Relaxed structures: Pnnm Pd2B(101) on Fm-3m NiSi2(110)

2 cells of Pd2B(101) on 3 of NiSi2(110), with [010] along [001]; the film is strained by +4.7% and +0.9% in the plane and −3.3% along its normal. The learned potential PET-MAD placed the film on the substrate, for up to three pairs of terminations. DFT then relaxed up to 6 Å on each side of the interface, with the rest of the substrate held and the rest of the film rigid, and the same atoms of each slab alone.

The interface (20 B, 21 Ni, 40 Pd and 42 Si atoms), relaxed in r2SCAN+rVV10:
123
Lattice="0 5.3745 0 -11.4011 0 0 0 0 38.4" pbc="T T F"
Si -9.497 1.429 7.287
Si -5.696 1.429 7.287
Si -1.896 1.429 7.287
Si -9.496 3.952 7.284
Si -5.696 3.952 7.284
Si -1.895 3.952 7.284
Ni -11.398 0.004 7.396
Ni -7.597 0.004 7.396
Ni -3.797 0.004 7.396
Si -11.399 1.353 9.184
Si -7.598 1.353 9.184
Si -3.798 1.353 9.184
Si -11.4 4.027 9.182
Si -7.599 4.027 9.182
Si -3.799 4.027 9.182
Ni -9.499 2.69 9.335
Ni -5.699 2.69 9.335
Ni -1.899 2.69 9.335
Ni -7.601 0.001 11.127
Ni -3.801 0.001 11.127
Ni 0 0.001 11.127
Si -9.5 1.33 11.133
Si -5.7 1.33 11.133
Si -1.899 1.33 11.133
Si -9.501 4.046 11.135
Si -5.701 4.046 11.135
Si -1.9 4.046 11.135
Si -7.601 1.344 13.012
Si -3.8 1.344 13.012
Si 0 1.344 13.012
Ni -9.501 2.687 13.012
Ni -5.701 2.687 13.012
Ni -1.9 2.687 13.012
Si -7.601 4.031 13.012
Si -3.8 4.031 13.012
Si 0 4.031 13.012
Ni -3.798 0.007 14.901
Si -9.509 1.344 14.914
Si -5.709 1.336 14.887
Si -1.892 1.345 14.896
Si -9.507 4.022 14.905
Si -5.693 4.029 14.909
Si -1.909 4.021 14.916
Ni -7.608 5.362 14.899
Ni -0.002 5.364 14.914
Si -7.611 1.35 16.785
Si -3.806 1.309 16.815
Si -11.399 1.351 16.817
Ni -9.505 2.695 16.787
Ni -5.697 2.667 16.759
Ni -1.915 2.674 16.777
Si -7.592 4.019 16.802
Si -3.813 3.999 16.797
Si -0.012 4.048 16.86
Si -5.672 1.218 18.547
Si -2 1.187 18.585
Si -9.505 4.154 18.617
Ni -7.586 5.373 18.639
Ni -11.385 0.085 18.725
Si -9.44 1.372 18.729
Ni -3.858 5.268 18.695
Si -5.779 3.898 18.811
Si -1.877 3.967 18.752
B -7.586 4.047 20.249
Pd -0.879 2.134 20.338
Pd -3.852 3.084 20.323
Pd -6.673 2.081 20.446
B -10.528 1.001 20.638
B -4.747 1.086 20.559
Pd -9.424 2.936 20.554
B -2.017 3.903 20.916
Pd -8.64 0.225 21.337
Pd -2.945 0.381 21.312
Pd -0.121 4.683 21.374
Pd -5.865 4.771 21.361
Pd -10.6 1.821 22.747
Pd -4.869 1.919 22.685
Pd -2.006 2.944 22.763
Pd -7.731 3.028 22.809
B -8.671 1.139 23.268
B -3.035 1.096 23.303
B -0.104 3.722 23.276
B -5.847 3.77 23.266
Pd -1.211 0.191 23.913
Pd -6.855 0.266 23.886
Pd -9.723 4.645 23.897
Pd -4.02 4.623 23.881
Pd -8.745 1.929 25.203
Pd -3.045 1.929 25.203
Pd -5.913 2.951 25.201
Pd -0.213 2.951 25.201
B -6.91 1.091 25.812
B -1.209 1.091 25.812
B -9.76 3.781 25.811
B -4.059 3.781 25.811
Pd -10.775 0.257 26.419
Pd -5.074 0.257 26.419
Pd -7.908 4.609 26.423
Pd -2.207 4.609 26.423
Pd -6.957 1.941 27.718
Pd -1.256 1.941 27.718
Pd -9.805 2.926 27.714
Pd -4.104 2.926 27.714
B -10.853 1.08 28.359
B -5.152 1.08 28.359
B -7.999 3.786 28.36
B -2.299 3.786 28.36
Pd -8.966 0.31 28.861
Pd -3.266 0.31 28.861
Pd -6.111 4.551 28.865
Pd -0.411 4.551 28.865
Pd -10.829 1.967 30.278
Pd -5.128 1.967 30.278
Pd -7.981 2.905 30.282
Pd -2.281 2.905 30.282
B -9.037 1.086 30.869
B -3.336 1.086 30.869
B -6.188 3.781 30.874
B -0.487 3.781 30.874
Pd -7.173 0.288 31.165
Pd -1.472 0.288 31.165
Pd -10.026 4.582 31.168
Pd -4.326 4.582 31.168

The strained slab of Pnnm Pd2B(101) alone (20 B and 40 Pd atoms), relaxed in r2SCAN+rVV10:
60
Lattice="0 5.3745 0 -11.4011 0 0 0 0 24" pbc="T T F"
Pd -6.651 1.877 6.678
Pd -0.951 1.877 6.678
Pd -9.505 2.947 6.682
Pd -3.804 2.947 6.683
B -10.466 1.085 6.939
B -4.766 1.085 6.939
B -7.618 3.738 6.939
B -1.917 3.738 6.939
Pd -8.673 0.187 7.522
Pd -2.973 0.187 7.522
Pd -5.825 4.638 7.521
Pd -0.124 4.638 7.521
Pd -10.561 1.856 8.943
Pd -4.861 1.855 8.944
Pd -7.709 2.96 8.939
Pd -2.009 2.961 8.939
B -8.681 1.057 9.458
B -2.981 1.057 9.458
B -5.83 3.762 9.454
B -0.13 3.762 9.455
Pd -6.88 0.206 10.091
Pd -1.18 0.206 10.091
Pd -9.729 4.611 10.092
Pd -4.029 4.611 10.092
Pd -8.761 1.904 11.393
Pd -3.061 1.904 11.393
Pd -5.929 2.926 11.391
Pd -0.229 2.926 11.391
B -6.926 1.066 12.002
B -1.225 1.066 12.002
B -9.775 3.756 12.002
B -4.075 3.756 12.002
Pd -10.791 0.232 12.609
Pd -5.09 0.232 12.609
Pd -7.924 4.584 12.613
Pd -2.223 4.584 12.613
Pd -6.973 1.916 13.909
Pd -1.272 1.916 13.909
Pd -9.821 2.901 13.905
Pd -4.12 2.901 13.905
B -10.868 1.055 14.549
B -5.168 1.055 14.549
B -8.015 3.761 14.55
B -2.315 3.761 14.55
Pd -8.982 0.285 15.051
Pd -3.282 0.285 15.051
Pd -6.127 4.527 15.055
Pd -0.427 4.527 15.055
Pd -10.845 1.942 16.469
Pd -5.144 1.942 16.469
Pd -7.997 2.88 16.472
Pd -2.297 2.88 16.472
B -9.053 1.061 17.059
B -3.352 1.061 17.059
B -6.204 3.756 17.064
B -0.503 3.756 17.064
Pd -7.189 0.264 17.355
Pd -1.488 0.264 17.355
Pd -10.042 4.557 17.358
Pd -4.342 4.557 17.358
